Relaxed structures from a DFT study of these cases:
- an O vacancy near the interface of amorphous HfO2 on amorphous InGaZnO4
- an O vacancy with Mg in place of Hf beside it near the interface of amorphous HfO2 on amorphous InGaZnO4

They can include metastable forms and reference structures, such as a clean host or a free molecule. Learned potentials proposed many of the starting structures, and made any amorphous part.

A periodic cell (Ga20Hf39In20MgO159Zn20), relaxed in r2SCAN:
259
Lattice="11 0 0 0 11 0 0 0 26.3517" pbc="T T T"
O 7.915 1.126 0.068
O 6.016 8.457 0.141
In 1.674 9.397 0.27
O 4.316 5.768 0.381
O 5.193 0.149 0.476
O 3.394 8.344 0.646
Ga 0.791 4.353 0.73
O 10.307 5.596 0.808
Zn 5.181 2.082 1.029
In 9.605 2.084 0.974
O 0.158 7.962 1.184
O 7.62 9.842 1.546
O 7.138 5.441 1.623
Zn 6.87 7.47 1.619
In 4.848 9.617 1.829
In 1.871 1.093 1.938
In 9.645 9.482 1.939
O 0.707 10.317 1.918
O 0.639 2.818 1.966
O 1.763 5.378 2.022
Zn 7.235 0.636 2.134
In 3.574 6.643 2.108
Ga 8.956 5.522 2.163
O 3.612 2.254 2.268
O 6.561 2.45 2.384
O 8.669 7.431 2.352
O 9.173 3.693 2.621
Ga 0.626 6.817 2.582
O 9.201 0.912 2.774
O 5.239 7.773 2.82
O 3.215 10.563 2.787
Zn 6.186 4.252 2.881
Zn 2.979 3.909 2.972
O 2.01 7.854 3.155
O 4.544 5.029 3.441
O 5.814 10.881 3.437
O 10.39 5.932 3.649
Ga 1.743 9.67 3.591
Zn 4.243 1.046 3.773
In 0.012 3.827 3.802
Zn 8.158 2.438 3.868
O 10.123 9.205 3.995
O 1.181 0.561 4.174
O 1.901 3.934 4.592
O 7.445 5.838 4.552
In 8.911 7.512 4.597
In 10.146 0.246 4.684
In 5.511 6.918 4.746
Ga 6.671 10.217 4.917
O 7.029 8.458 5.027
O 6.8 3.052 5.121
O 10.092 2.588 5.195
O 3.424 6.528 5.199
O 8.105 0.413 5.319
O 2.338 9.468 5.359
O 3.688 1.889 5.481
In 3.465 4.495 5.813
Ga 7.142 4.647 5.932
In 2.022 0.485 6.162
Zn 5.452 1.964 6.165
Ga 2.842 7.923 6.191
O 5.694 10.924 6.318
O 5.449 5.269 6.43
O 9.684 7.422 6.579
O 10.978 10.564 6.582
O 4.623 8.248 6.803
Ga 10.581 3.036 6.931
Ga 7.83 0.864 7.103
Zn 0.092 8.669 7.083
O 8.272 4.773 7.37
O 10.983 4.76 7.42
O 0.94 1.849 7.54
O 1.647 7.476 7.508
Ga 4.698 9.938 7.533
O 6.557 2.045 7.757
O 9.24 2.046 7.795
Ga 9.605 6.028 7.767
Zn 5.368 6.73 7.771
O 2.961 10.508 7.842
O 2.986 4.229 7.879
O 8.479 10.502 8.134
Zn 1.57 5.632 8.216
In 10.422 0.346 8.527
O 7.036 7.089 8.716
Zn 2.153 2.563 8.806
In 7.88 3.383 8.946
O 5.745 10.192 9.012
O 0.321 9.457 9.094
In 7.489 9.012 9.17
O 4.055 2.246 9.289
O 4.352 6.092 9.307
Zn 5.712 1.147 9.422
Ga 4.336 4.159 9.403
Ga 2.194 9.666 9.405
O 9.969 6.728 9.477
O 3.725 8.656 9.787
O 6.168 4.292 9.851
O 9.448 4.007 10.198
O 1.802 5.676 10.179
O 7.253 1.939 10.398
O 2.259 0.104 10.535
In 6.203 6.339 10.547
Ga 3.081 7.004 10.481
Ga 10.645 8.268 10.507
O 10.148 0.944 10.573
O 1.357 2.706 10.64
O 8.921 9.433 10.682
O 1.534 8.171 10.998
Ga 4.803 9.628 11.002
Ga 9.625 5.668 11.112
O 3.678 3.911 11.237
O 6.327 8.481 11.156
O 5.199 0.383 11.288
In 3.499 1.623 11.32
In 8.245 0.459 11.384
Ga 1.687 4.33 11.417
Zn 0.711 0.269 11.577
In 10.243 2.775 11.727
O 7.799 5.473 11.723
Zn 6.967 3.347 11.834
O 4.37 6.53 11.904
O 9.898 7.343 12.002
O 10.945 4.745 12.289
In 8.234 8.555 12.527
O 3.726 9.178 12.634
O 0.336 9.742 12.722
O 8.396 2.203 12.829
Ga 4.066 4.91 12.832
Ga 1.785 8.564 12.867
O 0.458 1.637 13.117
O 5.758 4.142 13.148
O 7.963 10.548 13.207
O 2.283 4.045 13.307
Zn 5.145 7.877 13.278
O 3.305 1.046 13.366
Zn 7.271 5.728 13.533
O 1.984 6.861 13.593
O 6.971 7.576 13.747
Mg 0.79 5.381 14.125
Zn 10.928 10.859 14.158
Hf 2.042 2.243 14.291
Zn 3.568 10.301 14.289
O 4.301 5.658 14.605
Hf 7.908 1.048 14.693
O 2.02 9.024 14.888
O 6.227 2.3 15.182
O 4.703 8.286 15.186
O 7.332 5.027 15.281
O 9.551 0.171 15.416
Hf 5.467 4.173 15.353
Hf 3.01 7.16 15.363
O 10.374 5.866 15.499
O 1.193 0.423 15.636
O 9.088 2.596 15.62
O 0.878 2.946 15.748
O 3.637 2.896 15.697
O 6.661 10.914 15.897
O 1.928 5.468 15.987
Hf 9.073 4.511 16.148
O 4.102 10.688 16.094
Hf 5.033 1.34 16.541
Hf 10.605 1.531 16.689
Hf 5.754 9.211 16.663
Hf 1.185 9.675 16.788
O 7.412 8.094 16.937
O 10.652 8.189 17.047
O 2.233 7.824 17.179
Hf 2.113 3.558 17.308
O 5.526 4.475 17.337
Hf 0.525 6.326 17.273
O 10.829 4.275 17.498
O 4.935 7.529 17.806
O 10.593 10.688 17.805
O 8.257 4.898 17.873
Hf 8.972 8.797 18.12
O 6.104 1.609 18.158
O 3.64 2.398 18.205
Hf 6.608 6.293 18.163
O 2.376 10.311 18.22
O 1.179 2.007 18.259
O 9.414 2.053 18.273
O 2.09 5.215 18.554
O 5.203 9.99 18.561
O 8.01 10.474 18.604
Hf 3.519 8.599 19.013
Hf 5.32 3.361 19.201
O 10.583 6.16 19.199
O 8.037 7.321 19.228
Hf 9.846 3.879 19.271
Hf 9.641 0.499 19.586
Hf 2.627 0.936 19.572
O 5.747 5.492 19.724
O 1.67 7.905 19.748
Hf 6.335 0.267 19.792
O 9.98 8.931 19.944
O 6.911 2.754 20.25
O 4.621 1.369 20.35
Hf 1.354 5.879 20.321
O 8.623 4.896 20.45
O 0.524 0.259 20.499
O 0.436 4.094 20.646
O 3.021 10.075 20.574
O 9.739 2.284 20.708
O 4.256 7.727 20.662
O 4.179 3.911 20.781
Hf 9.242 6.793 20.842
O 8.123 0.245 20.953
Hf 0.752 9.24 21.04
O 2.284 2.059 21.281
O 6.001 9.975 21.485
Hf 4.631 5.829 21.593
O 0.115 7.059 21.722
Hf 0.4 2.301 21.848
Hf 7.617 3.733 21.832
O 2.516 6.01 21.944
O 7.96 7.883 21.911
Hf 4.149 2.419 22.3
O 6.46 5.324 22.279
Hf 4.157 9.322 22.252
Hf 7.897 9.842 22.419
O 10.099 9.619 22.545
O 2.056 8.774 22.579
O 4.049 0.328 22.835
O 8.868 5.536 22.819
O 6.192 2.55 22.91
O 5.04 7.478 23.089
O 8.822 2.852 23.236
O 4.11 4.359 23.194
O 0.603 0.86 23.427
Hf 1.503 7.03 23.414
O 0.452 3.455 23.502
Hf 7.232 6.783 23.575
O 8.526 0.146 24.027
O 7.208 8.831 24.13
O 3.235 2.198 24.284
Hf 9.691 4.449 24.343
Hf 10.41 10.448 24.379
Hf 7.378 2.017 24.54
O 3.952 9.366 24.494
O 6.13 0.374 24.578
O 0.073 6.074 24.55
O 2.916 6.418 24.668
Hf 4.133 0.329 24.878
O 5.866 5.934 24.878
O 0.612 8.675 24.902
Hf 1.188 2.099 24.987
Hf 3.917 4.397 25.159
O 8.499 6.465 25.196
Hf 4.548 7.497 25.282
O 8.123 3.728 25.46
O 5.458 3.148 25.782
Hf 7.265 10.076 25.815
O 10.832 0.782 25.924
O 10.669 3.312 25.912
Hf 10.155 7.312 25.857
O 9.29 9.282 25.911
O 2.182 3.746 26.013
O 2.392 0.458 26.141
Zn 6.709 4.803 26.221

A periodic cell (Ga20Hf39In20MgO159Zn20, charge +4), relaxed in r2SCAN:
259
Lattice="11 0 0 0 11 0 0 0 26.3517" pbc="T T T"
O 7.833 1.068 0.151
O 6.015 8.44 0.165
In 1.669 9.352 0.266
O 4.354 5.741 0.413
O 5.141 0.161 0.465
Ga 0.806 4.37 0.737
O 3.397 8.301 0.661
O 10.298 5.6 0.835
Zn 5.133 2.102 1.022
In 9.55 2.159 0.972
O 0.152 7.967 1.176
O 7.56 9.841 1.601
O 7.116 5.437 1.72
Zn 6.895 7.511 1.672
In 4.821 9.6 1.812
In 1.837 1.096 1.916
In 9.659 9.531 1.926
O 0.719 10.312 1.908
O 0.646 2.854 1.989
O 1.781 5.393 2.026
Zn 7.208 0.662 2.078
O 3.591 2.239 2.237
Ga 8.963 5.525 2.198
In 3.611 6.609 2.2
O 6.575 2.451 2.339
O 8.684 7.455 2.335
Ga 0.638 6.832 2.567
O 9.178 0.881 2.729
O 9.162 3.692 2.661
O 5.269 7.788 2.847
O 3.227 10.563 2.779
Zn 2.942 3.86 2.986
Zn 6.22 4.22 3.044
O 2.011 7.871 3.154
O 5.854 10.952 3.397
O 4.513 4.937 3.485
O 10.388 5.963 3.647
Ga 1.742 9.683 3.582
Zn 4.215 1.038 3.748
In 0.035 3.864 3.816
Zn 8.239 2.429 3.981
O 10.151 9.233 3.983
O 1.191 0.605 4.139
O 1.915 3.979 4.638
O 7.471 5.942 4.609
In 8.976 7.551 4.627
In 10.182 0.268 4.678
In 5.605 7.097 4.833
Ga 6.755 10.333 4.88
O 7.131 8.588 5.008
O 6.756 3.188 5.057
O 3.515 6.657 5.105
O 10.084 2.645 5.203
O 8.145 0.572 5.299
O 2.352 9.533 5.348
O 3.716 1.844 5.453
In 3.506 4.651 5.767
Ga 7.15 4.74 5.974
In 2.044 0.55 6.139
Zn 5.458 2.045 6.138
Ga 2.885 7.994 6.154
O 5.84 0.001 6.347
O 5.465 5.371 6.461
O 9.713 7.458 6.622
O 0.009 10.613 6.564
O 4.684 8.321 6.775
Ga 10.572 3.09 6.946
Zn 0.149 8.706 7.048
Ga 7.821 0.89 7.131
O 8.297 4.786 7.399
O 1.698 7.497 7.446
O 0.952 1.907 7.524
O 0 4.785 7.522
Ga 4.773 10.014 7.505
O 6.532 2.109 7.777
O 9.234 2.091 7.82
Ga 9.622 6.06 7.804
Zn 5.352 6.807 7.823
O 3.051 10.603 7.811
O 3.043 4.359 7.87
O 8.525 10.539 8.13
Zn 1.608 5.718 8.271
In 10.481 0.394 8.512
Zn 2.157 2.734 8.728
O 7.08 7.115 8.673
In 7.899 3.414 8.989
O 0.41 9.466 9.016
O 5.797 10.257 9.026
In 7.574 9.02 9.14
O 4.056 2.364 9.273
Ga 2.259 9.786 9.348
Zn 5.68 1.257 9.397
O 4.413 6.176 9.4
Ga 4.383 4.264 9.454
O 10.029 6.725 9.537
O 3.727 8.739 9.802
O 6.23 4.308 10.006
O 1.834 5.821 10.253
O 7.274 1.839 10.373
O 9.288 4.05 10.396
Ga 10.729 8.293 10.398
O 2.119 0.218 10.452
O 10.188 0.941 10.558
O 1.379 2.848 10.583
In 6.276 6.418 10.553
Ga 3.098 7.152 10.63
O 9.04 9.329 10.652
Ga 4.946 9.718 10.891
O 5.082 0.554 11.14
O 1.545 8.317 11.143
O 6.441 8.566 11.104
Ga 9.718 5.721 11.198
In 3.313 1.727 11.272
O 3.692 4.011 11.255
In 8.346 0.388 11.388
Ga 1.7 4.434 11.464
Zn 0.684 0.115 11.637
In 10.285 2.758 11.728
O 7.962 6.112 11.783
Zn 6.883 3.153 11.853
O 4.426 6.664 11.99
O 10.258 7.4 12.127
O 10.954 4.721 12.335
In 8.392 8.473 12.536
O 4.212 9.422 12.613
O 8.374 2.148 12.813
Ga 4.138 4.971 12.817
O 10.954 9.768 12.801
Ga 0.955 8.197 12.965
O 0.456 1.609 13.093
O 5.87 4.234 13.096
O 7.927 10.5 13.182
O 3.218 0.999 13.271
O 2.294 3.965 13.307
Zn 5.343 8.092 13.277
Zn 7.246 5.778 13.544
O 1.822 6.697 13.588
O 7.064 7.663 13.866
Zn 3.375 10.222 14.168
Zn 10.845 10.981 14.198
Hf 2.063 2.207 14.312
Mg 0.783 5.137 14.257
O 4.236 5.563 14.608
Hf 7.859 1.005 14.681
O 1.852 8.943 14.753
O 6.166 2.26 15.149
O 4.65 8.179 15.146
O 7.299 5.035 15.29
Hf 2.926 7.107 15.277
Hf 5.459 4.146 15.37
O 9.467 0.16 15.483
O 10.353 5.84 15.526
O 1.153 0.416 15.643
O 9.035 2.59 15.611
O 3.606 2.82 15.706
O 0.819 2.963 15.704
O 6.59 10.88 15.888
O 1.911 5.424 16.02
O 4.037 10.61 15.98
Hf 9.032 4.498 16.16
Hf 4.984 1.26 16.502
Hf 5.696 9.146 16.62
Hf 10.553 1.542 16.706
Hf 1.122 9.658 16.764
O 7.369 8.071 16.949
O 2.206 7.823 17.108
O 10.612 8.171 17.06
Hf 2.06 3.55 17.312
O 5.489 4.465 17.333
Hf 0.495 6.312 17.291
O 10.797 4.249 17.513
O 4.901 7.533 17.808
O 10.552 10.671 17.819
O 8.217 4.88 17.895
O 6.03 1.593 18.137
Hf 8.937 8.793 18.124
O 1.124 1.981 18.239
O 3.572 2.402 18.232
Hf 6.6 6.276 18.171
O 2.342 10.297 18.184
O 9.372 2.052 18.297
O 5.151 9.995 18.501
O 2.051 5.204 18.567
O 7.97 10.474 18.613
Hf 3.456 8.588 18.988
Hf 5.263 3.345 19.18
O 10.542 6.13 19.217
O 8.005 7.311 19.238
Hf 9.803 3.879 19.287
Hf 9.59 0.498 19.601
Hf 2.561 0.926 19.555
O 5.714 5.473 19.725
O 1.621 7.883 19.718
Hf 6.282 0.26 19.784
O 9.94 8.907 19.957
O 4.557 1.332 20.346
O 6.837 2.695 20.256
Hf 1.319 5.852 20.334
O 0.47 0.258 20.507
O 8.573 4.886 20.476
O 0.404 4.065 20.649
O 2.95 10.045 20.558
O 4.206 7.713 20.656
O 9.652 2.291 20.76
O 4.136 3.89 20.772
Hf 9.213 6.791 20.85
O 8.065 0.23 20.959
Hf 0.723 9.224 21.033
O 2.238 2.038 21.282
O 5.947 9.953 21.474
Hf 4.602 5.802 21.575
O 0.09 7.056 21.733
Hf 0.352 2.284 21.85
Hf 7.584 3.676 21.82
O 7.914 7.869 21.922
O 2.489 5.993 21.959
Hf 4.115 9.277 22.23
Hf 4.091 2.39 22.273
O 6.426 5.274 22.295
Hf 7.863 9.833 22.427
O 2.017 8.754 22.582
O 10.028 9.632 22.564
O 4.008 0.291 22.822
O 8.841 5.537 22.838
O 6.127 2.522 22.935
O 5.02 7.434 23.091
O 4.074 4.341 23.177
O 8.701 2.87 23.329
O 0.562 0.846 23.441
Hf 1.467 7.011 23.422
O 0.369 3.436 23.508
Hf 7.204 6.756 23.56
O 8.448 0.12 24.087
O 7.158 8.802 24.139
O 3.199 2.182 24.27
Hf 9.633 4.449 24.391
Hf 10.369 10.455 24.394
O 3.913 9.33 24.496
O 6.059 0.365 24.613
Hf 7.247 2.067 24.602
O 0.034 6.069 24.57
O 2.898 6.391 24.698
Hf 4.051 0.304 24.864
O 5.819 5.883 24.884
O 0.556 8.676 24.909
Hf 1.137 2.109 24.987
Hf 3.904 4.378 25.14
O 8.45 6.417 25.22
Hf 4.517 7.483 25.288
O 8.117 3.69 25.622
O 5.475 3.123 25.751
Hf 7.239 10.046 25.789
O 10.753 0.823 25.937
O 10.669 3.346 25.932
Hf 10.115 7.301 25.878
O 2.183 3.735 26.012
O 9.242 9.276 25.969
O 2.332 0.429 26.12
Zn 6.686 4.846 26.298

A periodic cell (Ga20Hf39In20MgO159Zn20), relaxed in r2SCAN:
259
Lattice="11 0 0 0 11 0 0 0 26.3517" pbc="T T T"
O 7.836 1.062 0.072
O 6.006 8.419 0.136
In 1.684 9.337 0.246
O 4.341 5.72 0.447
O 5.144 0.108 0.469
Ga 0.838 4.352 0.734
O 3.393 8.281 0.676
In 9.494 2.185 0.895
O 10.347 5.62 0.902
Zn 5.182 2.045 0.998
O 0.174 7.981 1.135
Zn 6.93 7.516 1.623
O 7.599 9.799 1.55
O 7.141 5.452 1.69
In 4.801 9.58 1.817
In 1.841 1.063 1.907
In 9.657 9.557 1.879
O 0.696 10.316 1.866
O 0.706 2.856 1.998
O 1.801 5.373 2.018
Zn 7.222 0.622 2.064
O 3.614 2.176 2.21
Ga 8.954 5.54 2.243
In 3.599 6.609 2.208
O 6.578 2.452 2.342
O 8.743 7.476 2.327
Ga 0.614 6.789 2.491
O 9.191 3.7 2.649
O 9.202 0.917 2.684
O 5.302 7.767 2.813
O 3.163 10.468 2.828
Zn 2.921 3.793 2.935
Zn 6.144 4.234 2.894
O 1.954 7.843 3.144
O 5.81 10.879 3.396
O 4.473 4.903 3.494
Ga 1.592 9.634 3.587
Zn 4.19 0.953 3.715
O 10.422 5.959 3.668
Zn 8.118 2.459 3.82
In 0.062 3.866 3.803
O 10.275 9.306 3.951
O 1.189 0.628 4.112
O 7.601 6.004 4.511
In 10.162 0.391 4.618
O 1.95 3.994 4.619
In 9.076 7.611 4.556
In 5.714 7.178 4.779
Ga 6.799 10.372 4.833
O 6.76 3.257 5.019
O 3.598 6.788 5.004
O 7.233 8.643 5.009
O 10.172 2.658 5.22
O 8.146 0.645 5.254
O 3.704 1.752 5.401
O 2.049 9.451 5.442
In 3.593 4.778 5.618
Ga 7.232 4.814 5.857
Zn 5.423 2.136 6.033
In 1.99 0.627 6.101
Ga 2.933 8.008 6.151
O 5.924 0.073 6.312
O 5.594 5.565 6.338
O 9.858 7.535 6.533
O 10.935 10.741 6.534
O 4.707 8.435 6.733
Zn 0.329 8.816 6.823
Ga 10.606 3.096 6.961
Ga 7.732 0.946 7.092
O 8.333 4.899 7.328
O 1.759 7.476 7.45
O 0.039 4.799 7.5
Ga 4.837 10.12 7.458
O 0.966 1.934 7.616
O 6.45 2.216 7.674
O 3.218 4.477 7.66
Ga 9.717 6.125 7.669
O 3.108 10.728 7.722
O 9.183 2.159 7.773
Zn 5.485 6.919 7.755
O 8.456 10.61 8.138
Zn 1.707 5.647 8.173
In 10.388 0.436 8.483
O 7.162 7.229 8.676
In 7.734 3.493 8.829
O 0.549 9.598 8.94
O 5.745 10.377 9.003
Zn 2.06 2.306 9.118
Ga 4.223 4.463 9.316
O 4.447 6.389 9.297
In 7.531 9.149 9.25
Ga 2.359 10.001 9.272
Zn 5.553 1.339 9.405
O 10.189 6.727 9.437
O 3.957 2.579 9.494
O 6.102 4.459 9.935
O 3.63 8.89 9.97
O 7.226 1.941 10.239
O 2.241 5.495 10.159
Ga 10.855 8.377 10.187
O 2.196 0.488 10.331
O 8.994 4.03 10.392
O 10.102 0.964 10.523
In 6.282 6.571 10.546
Ga 3.111 7.155 10.581
O 9.21 9.131 10.654
O 1.207 2.861 10.795
Ga 9.611 5.697 10.891
O 1.391 7.944 11.123
O 6.445 8.733 11.068
Ga 4.894 9.796 11.11
O 5.177 0.606 11.292
In 8.206 0.539 11.357
Zn 0.762 0.398 11.607
In 3.519 1.782 11.558
Ga 1.723 4.42 11.632
In 10.186 2.835 11.72
Zn 6.971 3.329 11.68
O 8.105 6.402 11.666
O 3.632 3.911 11.778
O 4.521 6.726 11.902
O 10.82 4.927 12.037
O 0.273 9.865 12.62
In 8.637 8.502 12.657
O 8.234 2.201 12.788
Ga 4.427 5.142 12.833
O 4.126 9.388 12.75
O 6.179 4.486 13.012
O 10.345 7.387 13.142
Ga 1.034 8.221 13.05
O 8.013 10.511 13.087
O 0.063 1.571 13.155
O 2.818 1.006 13.339
Zn 5.407 8.207 13.442
O 1.592 3.979 13.487
Zn 7.57 5.919 13.52
O 2.054 6.672 13.525
Mg 0.349 5.656 13.877
O 7.151 7.731 13.855
Zn 10.633 10.812 14.091
Zn 3.253 10.256 14.226
Hf 1.629 2.258 14.394
Hf 7.699 0.943 14.65
O 4.354 5.408 14.66
O 1.823 8.826 14.828
O 5.891 2.262 15.036
O 7.708 4.95 15.17
Hf 5.871 4.216 15.299
Hf 2.982 6.955 15.319
O 4.672 8.079 15.297
O 9.272 10.934 15.415
O 0.932 0.298 15.62
O 10.456 5.779 15.648
O 8.735 2.361 15.711
O 3.124 2.591 15.805
O 6.426 10.861 15.788
O 0.328 2.865 15.856
O 3.874 10.589 16.057
Hf 9.336 4.255 16.239
O 1.998 5.369 16.162
Hf 4.711 1.307 16.477
Hf 10.316 1.241 16.675
Hf 5.679 9.145 16.695
Hf 1.158 9.574 16.773
O 7.372 8.09 16.973
O 10.66 8.125 17.11
O 2.275 7.779 17.158
O 5.658 4.428 17.254
Hf 1.936 3.455 17.378
Hf 0.595 6.301 17.382
O 10.941 4.282 17.707
O 8.363 4.79 17.853
O 4.968 7.457 17.915
O 10.47 10.539 17.855
O 5.911 1.541 18.053
Hf 8.956 8.773 18.14
Hf 6.635 6.246 18.195
O 1.104 1.843 18.314
O 9.392 2.021 18.32
O 3.541 2.415 18.275
O 2.285 10.231 18.254
O 5.106 9.942 18.56
O 7.951 10.453 18.614
O 2.135 5.137 18.694
Hf 3.481 8.519 19.024
Hf 5.259 3.299 19.154
O 8.05 7.256 19.241
Hf 9.798 3.844 19.345
O 10.559 6.122 19.309
Hf 2.536 0.869 19.577
Hf 9.583 0.446 19.657
O 5.743 5.389 19.711
O 1.618 7.821 19.742
Hf 6.262 0.251 19.764
O 9.928 8.91 19.992
O 6.846 2.602 20.186
O 4.549 1.294 20.349
Hf 1.333 5.801 20.39
O 8.545 4.849 20.495
O 0.461 0.217 20.558
O 2.938 9.984 20.594
O 0.383 4.034 20.725
O 4.21 7.647 20.69
O 9.646 2.245 20.787
O 4.191 3.84 20.802
Hf 9.226 6.749 20.899
O 8.052 0.213 20.972
Hf 0.739 9.17 21.053
O 2.237 2.015 21.293
O 5.947 9.928 21.466
Hf 4.611 5.749 21.609
Hf 7.531 3.604 21.785
O 0.099 7.056 21.788
Hf 0.36 2.233 21.864
O 7.887 7.845 21.904
O 2.501 5.955 22.008
Hf 4.126 9.246 22.249
Hf 4.093 2.344 22.294
O 6.451 5.239 22.292
Hf 7.845 9.803 22.424
O 2.033 8.722 22.608
O 10.033 9.597 22.569
O 3.99 0.248 22.831
O 8.886 5.579 22.85
O 6.125 2.455 22.881
O 5.039 7.406 23.11
O 4.092 4.302 23.214
O 8.676 2.885 23.3
O 0.586 0.815 23.448
O 0.369 3.397 23.518
Hf 1.484 6.993 23.461
Hf 7.206 6.73 23.57
O 8.469 0.117 24.042
O 7.198 8.77 24.142
O 3.208 2.133 24.283
Hf 9.651 4.424 24.362
Hf 10.36 10.433 24.383
O 3.912 9.287 24.516
O 6.077 0.315 24.566
Hf 7.258 2.007 24.591
O 0.051 6.033 24.601
O 2.906 6.359 24.718
Hf 4.079 0.261 24.863
O 5.848 5.85 24.896
O 0.569 8.642 24.895
Hf 1.162 2.081 24.998
Hf 3.954 4.364 25.177
O 8.457 6.357 25.255
Hf 4.538 7.437 25.318
O 8.198 3.614 25.644
O 5.52 3.074 25.726
Hf 7.23 10.036 25.802
O 10.75 0.827 25.92
O 10.711 3.362 25.934
Hf 10.117 7.283 25.876
O 9.26 9.257 25.918
O 2.223 3.696 26.024
O 2.339 0.4 26.122
Zn 6.802 4.837 26.252
